Relaxed structures from a DFT study of Al on Zr's site in a stack of orthorhombic Hf0.5Zr0.5O2 between TiN(111) electrodes with 5.6 more O per nm²

They can include metastable forms and reference structures, such as a clean host or a free molecule. Learned potentials proposed many of the starting structures, and made any amorphous part.

A periodic cell (AlHf36N60O162Ti80Zr35), relaxed in r2SCAN:
374
Lattice="15.1531 0 0 0 10.5307 0 -0.4786 1.3889 25.1728" pbc="T T T"
Ti 1.733 2.49 0.032
Ti 7.718 2.509 0.016
Ti 10.678 2.499 0.003
Ti 4.692 2.561 0.018
Ti 9.207 5.081 0.031
Ti 12.312 5.222 0.03
Ti 1.711 7.773 0.043
Ti 4.673 7.832 0.013
Ti 7.751 7.793 0.004
Ti 10.758 7.805 0.024
Ti 9.209 10.337 0.037
Ti 3.189 10.359 0.049
Ti 3.226 5.113 0.069
N 12.273 3.444 1.016
N 1.686 0.764 1.135
N 4.703 0.78 1.12
N 7.719 0.769 1.131
N 10.739 0.758 1.106
N 13.796 0.829 1.065
N 0.202 3.431 1.083
N 6.214 3.427 1.115
N 1.669 6.022 1.12
N 7.722 6.035 1.12
N 10.768 6.005 1.077
N 4.709 6.063 1.139
N 13.801 6.073 1.129
N 0.149 8.695 1.075
N 6.219 8.687 1.108
N 12.295 8.709 1.087
N 3.207 3.391 1.169
N 9.211 3.364 1.166
N 9.243 8.63 1.157
N 3.193 8.654 1.172
Ti 9.247 1.641 2.308
Ti 0.142 1.653 2.292
Ti 3.181 1.655 2.311
Ti 6.216 1.665 2.305
Ti 12.303 1.681 2.265
Ti 1.683 4.287 2.303
Ti 4.718 4.281 2.333
Ti 7.713 4.272 2.325
Ti 10.747 4.266 2.283
Ti 13.812 4.306 2.26
Ti 0.138 6.93 2.302
Ti 3.208 6.932 2.324
Ti 6.217 6.926 2.304
Ti 9.251 6.914 2.303
Ti 12.297 6.941 2.301
Ti 4.705 9.541 2.321
Ti 7.728 9.54 2.321
Ti 10.752 9.55 2.289
Ti 1.687 9.56 2.302
Ti 13.796 9.59 2.274
N 1.667 2.538 3.548
N 10.77 2.532 3.537
N 13.8 2.549 3.523
N 0.155 5.175 3.538
N 12.285 5.175 3.523
N 1.661 7.803 3.543
N 10.776 7.796 3.544
N 13.8 7.817 3.533
N 0.154 10.445 3.541
N 12.289 10.451 3.522
N 4.707 2.525 3.567
N 7.732 2.516 3.572
N 9.244 5.149 3.555
N 3.189 5.169 3.562
N 6.217 5.152 3.569
N 4.711 7.795 3.572
N 7.736 7.78 3.568
N 3.192 10.435 3.561
N 6.218 10.414 3.561
N 9.242 10.414 3.558
Ti 1.663 0.797 4.802
Ti 4.717 0.773 4.805
Ti 7.72 0.751 4.812
Ti 10.765 0.78 4.784
Ti 13.802 0.786 4.795
Ti 0.151 3.418 4.785
Ti 3.183 3.412 4.814
Ti 6.229 3.375 4.834
Ti 9.255 3.411 4.805
Ti 12.294 3.428 4.766
Ti 4.713 6.037 4.809
Ti 7.718 6.019 4.814
Ti 10.759 6.038 4.79
Ti 13.802 6.043 4.798
Ti 1.662 6.058 4.795
Ti 6.233 8.635 4.829
Ti 0.148 8.693 4.785
Ti 3.179 8.68 4.805
Ti 9.26 8.67 4.801
Ti 12.3 8.694 4.771
N 10.767 4.317 5.947
N 10.768 9.585 5.938
N 6.214 1.612 6.016
N 9.264 1.64 5.976
N 0.164 1.657 6.004
N 3.184 1.686 5.968
N 12.293 1.685 5.967
N 7.741 4.232 6.041
N 1.668 4.302 5.971
N 4.692 4.274 5.994
N 13.786 4.303 5.978
N 0.16 6.932 5.992
N 6.211 6.873 6.023
N 9.266 6.904 5.98
N 3.187 6.95 5.965
N 12.286 6.952 5.961
N 4.697 9.54 5.985
N 7.745 9.496 6.033
N 1.67 9.579 5.968
N 13.793 9.578 5.988
Ti 10.788 2.586 7.04
Ti 12.232 5.197 7.043
Ti 10.791 7.865 7.046
Ti 12.221 10.448 7.043
Ti 7.743 2.418 7.114
Ti 4.688 2.527 7.092
Ti 1.697 2.56 7.088
Ti 13.81 2.577 7.074
Ti 6.206 5.106 7.102
Ti 0.169 5.164 7.078
Ti 3.17 5.217 7.06
Ti 9.267 5.174 7.093
Ti 7.745 7.694 7.111
Ti 1.711 7.833 7.057
Ti 4.687 7.806 7.096
Ti 13.791 7.83 7.077
Ti 0.177 10.426 7.094
Ti 6.214 10.376 7.098
Ti 9.27 10.437 7.089
Ti 3.188 10.482 7.061
O 10.758 0.857 8.274
O 3.187 3.482 8.296
O 12.312 3.482 8.332
O 1.63 6.121 8.329
O 10.755 6.144 8.285
O 3.201 8.769 8.263
O 12.319 8.771 8.328
O 4.648 0.69 8.429
O 1.695 0.816 8.437
O 7.609 0.609 8.487
O 6.348 3.233 8.506
O 9.363 3.261 8.519
O 4.597 5.906 8.491
O 7.58 5.863 8.493
O 13.966 6.031 8.521
O 6.37 8.506 8.51
O 9.353 8.531 8.496
O 14.01 0.778 8.578
O -0.005 3.382 8.555
O -0.047 8.68 8.581
Hf 13.458 4.401 9.786
Hf 0.494 7.014 9.811
Hf 8.015 9.463 9.848
Hf 13.49 9.665 9.835
Hf 5.818 1.563 9.9
Hf 0.466 1.675 9.87
Hf 8.034 4.184 9.87
Hf 5.83 6.815 9.898
Hf 10.598 1.932 10.015
Hf 10.599 7.183 10.039
Hf 3.284 4.49 10.07
Hf 3.183 9.774 10.077
O 1.945 8.241 10.546
O 12.068 5.762 10.621
O 12.046 11.052 10.631
O 1.875 3.007 10.688
O 9.244 5.741 10.717
O 4.621 3.1 10.829
O 4.631 8.362 10.756
O 12.071 8.485 10.839
O 9.274 11.06 10.763
O 7.237 2.56 10.897
O 12.017 3.233 10.859
O 6.641 5.184 10.896
O 1.845 5.739 10.852
O 7.236 7.822 10.914
O 6.632 10.473 10.89
O 14.52 3.199 11.149
O 1.69 10.854 11.065
O 4.33 0.643 11.168
O 4.391 5.895 11.229
O 14.53 5.868 11.18
O 9.454 8.632 11.166
O 14.475 11.083 11.232
O 9.479 3.303 11.257
O 14.607 8.558 11.28
Zr 10.851 4.695 12.095
Zr 3.049 7.373 12.08
Zr 10.834 10.009 12.073
Zr 13.029 1.908 12.164
Zr 3.033 2.014 12.174
Zr 0.848 4.513 12.202
Zr 13.074 7.205 12.187
O 10.65 6.814 12.267
Al 0.569 9.836 12.271
Zr 8.43 1.696 12.415
Zr 5.445 4.335 12.431
Zr 8.442 7.004 12.405
Zr 5.405 9.586 12.404
O 1.54 8.498 13.263
O 6.858 3.119 13.434
O 11.796 3.22 13.418
O 12.383 5.655 13.386
O 7.052 5.766 13.407
O 2.088 5.897 13.426
O 6.853 8.379 13.424
O 11.882 8.56 13.425
O 7.018 11.02 13.429
O 12.256 11.004 13.438
O 1.621 3.081 13.482
O 2.116 11.157 13.51
O 4.293 2.676 13.714
O 4.255 7.925 13.732
O 9.586 10.55 13.674
O 9.633 5.218 13.761
O 14.874 10.366 13.814
O 14.174 2.467 13.886
O -0.217 5.088 13.931
O 14.146 7.709 13.931
O 9.191 2.586 14.087
O 4.684 5.252 14.092
O 9.182 7.881 14.105
O 4.672 10.521 14.088
Hf 10.88 1.618 14.628
Hf 10.914 6.891 14.562
Hf 2.953 9.539 14.577
Hf 0.702 1.564 14.703
Hf 5.809 1.626 14.719
Hf 13.236 4.201 14.678
Hf 2.998 4.265 14.664
Hf 8.073 4.259 14.715
Hf 0.708 6.893 14.659
Hf 5.814 6.909 14.709
Hf 8.056 9.538 14.705
Hf 13.226 9.521 14.693
O 11.832 2.977 15.913
O 12.169 5.622 15.855
O 1.73 8.246 15.89
O 11.822 8.245 15.903
O 12.159 10.874 15.935
O 1.714 2.976 15.971
O 6.755 3.018 15.988
O 2.084 5.627 15.957
O 7.109 5.65 15.957
O 6.764 8.288 15.978
O 2.052 10.868 16.002
O 7.106 10.917 15.971
O 9.808 6.37 16.335
O 14.806 1.039 16.428
O 9.794 1.092 16.386
O 4.083 3.731 16.411
O -0.292 6.339 16.428
O 4.078 9 16.403
O 14.224 8.976 16.442
O 4.758 1.145 16.505
O 14.201 3.707 16.47
O 9.115 3.758 16.471
O 4.772 6.412 16.496
O 9.112 9.047 16.473
Zr 13.17 1.946 17.222
Zr 8.161 1.969 17.239
Zr 0.716 4.599 17.243
Zr 10.805 4.616 17.159
Zr 8.192 7.23 17.229
Zr 13.194 7.226 17.172
Zr 3.099 7.255 17.232
Zr 5.706 9.864 17.244
Zr 10.786 9.86 17.223
Zr 3.084 1.971 17.275
Zr 5.726 4.609 17.256
Zr 0.7 9.863 17.287
O 12.173 5.876 18.413
O 11.8 3.242 18.467
O 2.069 5.906 18.549
O 7.118 5.917 18.514
O 11.83 8.502 18.465
O 12.161 11.146 18.531
O 7.119 11.17 18.526
O 1.728 3.283 18.574
O 6.782 3.286 18.566
O 1.748 8.541 18.55
O 6.765 8.545 18.565
O 2.05 11.183 18.587
O 14.225 2.547 18.942
O 9.764 5.217 18.88
O 14.232 7.859 18.927
O 4.12 2.601 19.023
O 9.167 2.562 18.981
O -0.336 5.215 18.963
O 4.704 5.216 18.995
O 9.185 7.847 18.955
O 4.129 7.865 19.002
O -0.33 10.473 19.024
O 4.7 10.489 18.994
O 9.773 10.466 18.974
Hf 13.14 4.289 19.694
Hf 10.87 6.922 19.715
Hf 0.681 1.693 19.818
Hf 5.793 1.685 19.764
Hf 10.82 1.681 19.769
Hf 3.069 4.315 19.829
Hf 8.179 4.319 19.782
Hf 0.678 6.937 19.757
Hf 5.792 6.946 19.759
Hf 13.147 9.539 19.755
Hf 3.103 9.563 19.825
Hf 8.138 9.559 19.786
O 12.153 5.62 20.928
O 11.819 2.995 21.04
O 11.797 8.268 21.022
O 7.085 5.602 21.066
O 7.091 10.877 21.075
O 12.184 10.944 21.135
O 1.683 3 21.17
O 6.746 3.006 21.167
O 2.054 5.644 21.157
O 6.776 8.24 21.181
O 1.668 8.27 21.163
O 2.106 10.889 21.168
O 14.189 3.649 21.346
O 9.692 6.274 21.301
O 9.202 3.646 21.437
O 4.718 6.31 21.414
O -0.363 6.357 21.405
O 14.143 8.981 21.424
O 9.722 11.548 21.414
O 4.739 11.582 21.43
O 4.104 3.667 21.541
O 4.113 8.9 21.541
O 9.184 8.91 21.466
O -0.32 11.562 21.522
Zr 8.176 1.948 22.233
Zr 10.801 9.825 22.22
Zr 3.134 1.946 22.255
Zr 13.252 2.065 22.335
Zr 10.83 4.687 22.287
Zr 3.12 7.135 22.292
Zr 8.192 7.127 22.266
Zr 0.586 9.815 22.26
Zr 0.445 4.71 22.359
Zr 5.681 4.695 22.386
Zr 5.675 9.938 22.392
Zr 13.246 7.263 22.51
O 11.692 6.273 23.317
O 14.047 5.481 23.617
O 11.844 3.186 23.736
O 7.028 5.827 23.742
O 11.864 8.797 23.698
O -0.286 3.017 23.827
O 9.573 5.276 23.813
O -0.254 8.387 23.809
O 7.178 11.003 23.774
O 5.733 3.188 23.896
O 1.445 5.681 23.918
O 4.226 5.698 23.859
O 5.727 8.469 23.916
O 1.225 10.897 23.931
O 4.23 10.942 23.865
O 13.328 11.162 23.884
O 8.665 2.833 23.997
O 2.737 2.956 23.985
O 8.733 8.173 23.976
O 2.72 8.257 23.971
O 10.232 10.882 23.969
Ti 13.397 3.977 25.091
Ti -0.343 6.612 25.108
Ti 13.313 9.185 25.104
Ti -0.292 11.879 25.147
Ti 5.7 6.576 25.168
Ti 5.73 11.837 25.16
Ti 11.788 11.857 25.158

A periodic cell (AlHf36N60O162Ti80Zr35), relaxed in r2SCAN:
374
Lattice="15.1531 0 0 0 10.5307 0 -0.4786 1.3889 25.1728" pbc="T T T"
Ti 1.72 2.496 0.031
Ti 7.697 2.52 0.018
Ti 4.673 2.565 0.021
Ti 9.181 5.086 0.034
Ti 6.159 5.197 0.001
Ti 12.294 5.238 0.019
Ti 1.698 7.776 0.045
Ti 4.655 7.837 0.017
Ti 7.732 7.799 0.009
Ti 10.734 7.816 0.024
Ti 9.188 10.343 0.039
Ti 3.21 5.124 0.073
Ti 3.174 10.367 0.051
N 12.251 3.454 1.005
N 1.669 0.771 1.133
N 4.686 0.787 1.125
N 7.697 0.776 1.133
N 10.718 0.771 1.098
N 13.777 0.838 1.054
N 0.185 3.437 1.077
N 6.194 3.432 1.12
N 1.652 6.029 1.119
N 7.7 6.043 1.126
N 10.747 6.015 1.072
N 4.691 6.071 1.146
N 13.783 6.085 1.117
N 0.135 8.702 1.075
N 6.201 8.693 1.112
N 12.273 8.718 1.083
N 3.19 3.399 1.17
N 9.191 3.374 1.166
N 9.222 8.639 1.159
N 3.176 8.661 1.174
Ti 13.79 4.314 2.248
Ti 0.124 1.664 2.28
Ti 3.163 1.663 2.311
Ti 6.195 1.671 2.313
Ti 9.225 1.651 2.303
Ti 12.278 1.692 2.252
Ti 1.663 4.296 2.297
Ti 4.7 4.291 2.336
Ti 7.694 4.279 2.327
Ti 10.728 4.276 2.274
Ti 0.121 6.937 2.295
Ti 3.192 6.941 2.33
Ti 6.196 6.934 2.311
Ti 9.228 6.925 2.303
Ti 12.277 6.951 2.294
Ti 7.709 9.547 2.327
Ti 1.666 9.567 2.298
Ti 4.688 9.551 2.324
Ti 10.734 9.558 2.285
Ti 13.775 9.597 2.265
N 1.649 2.549 3.54
N 10.747 2.542 3.528
N 13.778 2.561 3.506
N 0.136 5.186 3.529
N 12.265 5.185 3.513
N 1.645 7.813 3.542
N 10.752 7.805 3.537
N 13.78 7.826 3.522
N 0.135 10.453 3.526
N 12.264 10.46 3.507
N 4.688 2.531 3.572
N 7.71 2.523 3.574
N 3.172 5.18 3.562
N 6.196 5.16 3.575
N 9.223 5.158 3.553
N 4.692 7.804 3.579
N 7.712 7.789 3.572
N 3.174 10.443 3.56
N 6.196 10.422 3.568
N 9.22 10.423 3.556
Ti 1.643 0.804 4.79
Ti 4.693 0.779 4.818
Ti 7.7 0.756 4.818
Ti 10.743 0.787 4.776
Ti 13.773 0.799 4.761
Ti 0.132 3.437 4.768
Ti 3.168 3.425 4.806
Ti 6.207 3.387 4.84
Ti 9.231 3.416 4.799
Ti 12.274 3.439 4.754
Ti 4.692 6.046 4.82
Ti 7.7 6.026 4.82
Ti 10.739 6.048 4.782
Ti 1.642 6.064 4.795
Ti 13.78 6.06 4.783
Ti 0.132 8.699 4.772
Ti 3.163 8.692 4.809
Ti 6.208 8.65 4.84
Ti 9.231 8.674 4.797
Ti 12.278 8.703 4.762
N 12.264 1.697 5.934
N 10.749 4.326 5.94
N 12.269 6.96 5.944
N 10.748 9.594 5.935
N 6.191 1.617 6.031
N 9.244 1.648 5.972
N 0.135 1.675 5.966
N 3.159 1.693 5.97
N 7.722 4.24 6.039
N 1.644 4.32 5.955
N 4.67 4.28 5.999
N 13.769 4.308 5.968
N 0.144 6.947 5.981
N 6.188 6.882 6.04
N 9.249 6.912 5.977
N 3.17 6.961 5.975
N 7.726 9.507 6.039
N 1.648 9.595 5.96
N 4.671 9.55 5.996
N 13.769 9.578 5.956
Ti 10.77 2.593 7.029
Ti 12.223 5.208 7.032
Ti 10.782 7.868 7.031
Ti 12.232 10.476 7.031
Ti 7.726 2.435 7.113
Ti 4.657 2.538 7.103
Ti 1.668 2.583 7.054
Ti 13.772 2.551 7.058
Ti 6.189 5.099 7.109
Ti 0.138 5.184 7.065
Ti 3.138 5.215 7.056
Ti 9.25 5.18 7.085
Ti 7.731 7.706 7.109
Ti 4.661 7.832 7.112
Ti 13.771 7.833 7.067
Ti 1.692 7.859 7.055
Ti 6.189 10.372 7.113
Ti 0.13 10.451 7.056
Ti 3.154 10.486 7.072
Ti 9.257 10.451 7.082
O 1.562 0.859 8.314
O 10.747 0.864 8.262
O 3.154 3.489 8.295
O 12.295 3.492 8.32
O 1.615 6.128 8.337
O 10.749 6.142 8.271
O 3.158 8.794 8.305
O 12.308 8.783 8.29
O 13.876 0.766 8.43
O 7.586 0.616 8.502
O 4.594 0.69 8.485
O 6.347 3.241 8.517
O 9.354 3.264 8.507
O -0.035 3.41 8.525
O 4.566 5.9 8.52
O 7.565 5.873 8.501
O 13.943 6.048 8.501
O 6.366 8.515 8.523
O 9.361 8.512 8.508
O -0.051 8.702 8.567
Hf 13.477 4.402 9.758
Hf 0.531 7.063 9.808
Hf 13.479 9.722 9.785
Hf 5.842 1.544 9.91
Hf 0.535 1.766 9.875
Hf 8.034 4.182 9.867
Hf 5.855 6.811 9.897
Hf 8.025 9.458 9.852
Hf 10.611 1.932 10.004
Hf 3.313 4.548 10.048
Hf 10.57 7.187 10.01
Hf 3.211 9.82 10.133
O 12.074 5.751 10.605
O 12.031 11.044 10.63
O 1.843 3.195 10.692
O 9.252 5.737 10.717
O 1.894 8.357 10.652
O 4.605 3.101 10.793
O 12.044 3.214 10.848
O 4.65 8.36 10.769
O 12.04 8.49 10.788
O 9.294 11.052 10.754
O 1.943 0.69 10.877
O 7.233 2.574 10.918
O 6.661 5.182 10.902
O 1.91 5.851 10.879
O 7.245 7.817 10.923
O 6.697 10.475 10.921
O 14.473 0.636 11.04
O 14.561 5.888 11.142
O 9.495 3.297 11.24
O 14.531 3.256 11.168
O 14.52 8.529 11.242
O 9.451 8.625 11.183
O 4.45 0.638 11.272
O 4.441 5.905 11.252
Zr 13.098 1.891 12.132
Zr 3.036 2.035 12.126
Zr 10.865 4.666 12.088
Zr 12.992 7.15 12.101
Zr 3.117 7.379 12.081
Zr 10.84 10 12.068
Zr 0.891 4.561 12.186
O 10.69 6.799 12.253
Zr 8.441 1.681 12.407
Zr 5.462 4.303 12.425
Zr 8.458 6.997 12.415
Zr 5.457 9.577 12.424
Al 0.199 9.083 12.732
O 6.886 3.1 13.446
O 11.828 3.212 13.403
O 7.094 5.748 13.418
O 12.42 5.657 13.398
O 1.665 8.384 13.396
O 6.907 8.355 13.434
O 11.948 8.517 13.425
O 7.061 11.006 13.446
O 12.283 10.997 13.433
O 1.64 3.085 13.453
O 2.149 5.853 13.457
O 2.237 11.177 13.558
O 4.329 2.641 13.72
O 14.363 7.812 13.705
O 4.311 7.894 13.744
O 9.621 10.531 13.688
O 9.666 5.205 13.756
O 14.867 10.344 13.841
O 14.211 2.44 13.869
O -0.201 5.091 13.936
O 9.218 2.58 14.07
O 4.738 5.212 14.111
O 9.229 7.872 14.104
O 4.771 10.451 14.157
Hf 10.898 1.614 14.609
Hf 3.048 4.214 14.648
Hf 10.935 6.856 14.567
Hf 3.025 9.544 14.619
Hf 0.762 1.535 14.669
Hf 5.837 1.615 14.727
Hf 8.096 4.242 14.715
Hf 13.267 4.169 14.669
Hf 0.793 6.795 14.729
Hf 5.849 6.883 14.716
Hf 8.087 9.524 14.717
Hf 13.171 9.534 14.752
O 11.869 2.948 15.907
O 12.195 5.591 15.858
O 1.765 8.208 15.948
O 11.861 8.215 15.897
O 12.155 10.855 15.949
O 1.748 2.931 15.96
O 6.784 3.003 15.997
O 2.106 5.576 15.975
O 7.143 5.627 15.974
O 6.794 8.268 15.989
O 2.069 10.833 16.026
O 7.144 10.903 15.989
O 9.834 6.353 16.334
O 14.817 0.999 16.399
O 9.811 1.079 16.382
O 4.109 3.706 16.426
O -0.29 6.297 16.421
O 14.261 8.922 16.401
O 4.108 8.985 16.443
O 4.786 1.131 16.518
O 9.15 3.735 16.461
O 14.236 3.676 16.457
O 4.798 6.394 16.501
O 9.138 9.021 16.478
Zr 13.211 1.926 17.222
Zr 8.185 1.955 17.245
Zr 10.829 4.591 17.159
Zr 8.215 7.205 17.239
Zr 13.216 7.2 17.193
Zr 3.11 1.946 17.284
Zr 0.736 4.555 17.262
Zr 5.746 4.591 17.263
Zr 3.139 7.235 17.269
Zr 0.72 9.832 17.291
Zr 5.743 9.854 17.253
Zr 10.778 9.854 17.253
O 12.188 5.862 18.419
O 11.828 3.231 18.466
O 7.139 5.904 18.531
O 11.856 8.491 18.462
O 12.176 11.139 18.534
O 7.143 11.157 18.541
O 1.754 3.263 18.578
O 6.804 3.275 18.578
O 2.084 5.887 18.56
O 1.771 8.53 18.579
O 6.787 8.528 18.58
O 2.066 11.166 18.6
O 14.26 2.544 18.929
O 9.777 5.207 18.867
O 14.262 7.853 18.916
O 4.141 2.587 19.034
O 9.195 2.557 18.979
O -0.323 5.207 18.957
O 4.72 5.205 18.999
O 4.15 7.849 19.029
O 9.214 7.844 18.952
O -0.326 10.466 19.008
O 4.723 10.474 19.002
O 9.783 10.459 18.979
Hf 13.159 4.278 19.697
Hf 10.887 6.909 19.718
Hf 0.7 1.674 19.826
Hf 5.811 1.671 19.774
Hf 10.841 1.675 19.775
Hf 3.091 4.3 19.838
Hf 8.203 4.309 19.789
Hf 0.702 6.927 19.766
Hf 5.815 6.93 19.779
Hf 8.15 9.541 19.805
Hf 13.161 9.533 19.76
Hf 3.126 9.555 19.84
O 12.167 5.604 20.93
O 11.843 2.983 21.04
O 11.812 8.255 21.023
O 7.1 5.581 21.081
O 7.105 10.857 21.087
O 12.195 10.929 21.135
O 1.698 2.983 21.172
O 6.76 2.987 21.183
O 2.068 5.63 21.162
O 6.798 8.219 21.199
O 1.681 8.254 21.179
O 2.117 10.875 21.18
O 14.214 3.632 21.335
O 9.701 6.249 21.281
O 9.224 3.623 21.437
O -0.354 6.341 21.399
O 4.729 6.292 21.422
O 14.162 8.963 21.416
O 9.732 11.529 21.405
O 4.748 11.566 21.432
O 4.115 3.652 21.548
O 9.208 8.884 21.471
O -0.315 11.542 21.519
O 4.126 8.885 21.555
Zr 8.191 1.931 22.24
Zr 10.812 9.815 22.224
Zr 3.146 1.93 22.267
Zr 13.271 2.061 22.343
Zr 10.84 4.676 22.289
Zr 3.131 7.117 22.31
Zr 8.217 7.094 22.284
Zr 0.599 9.796 22.267
Zr 0.459 4.698 22.359
Zr 5.688 4.681 22.394
Zr 5.682 9.928 22.403
Zr 13.26 7.247 22.51
O 11.698 6.259 23.311
O 14.052 5.468 23.604
O 11.829 3.187 23.73
O 11.842 8.775 23.715
O -0.303 3.006 23.819
O 9.55 5.304 23.787
O 7.013 5.82 23.758
O -0.268 8.385 23.811
O 7.167 11.004 23.781
O 5.711 3.184 23.906
O 1.441 5.689 23.914
O 4.212 5.703 23.863
O 5.708 8.466 23.927
O 1.213 10.899 23.933
O 4.214 10.95 23.865
O 13.31 11.15 23.881
O 8.645 2.846 23.997
O 2.722 2.963 23.983
O 8.709 8.182 23.98
O 2.706 8.265 23.971
O 10.211 10.886 23.96
Ti 13.379 3.991 25.081
Ti -0.36 6.61 25.104
Ti 13.297 9.209 25.105
Ti -0.305 11.877 25.146
Ti 10.171 3.905 25.167
Ti 5.711 11.845 25.164
Ti 11.767 11.862 25.151
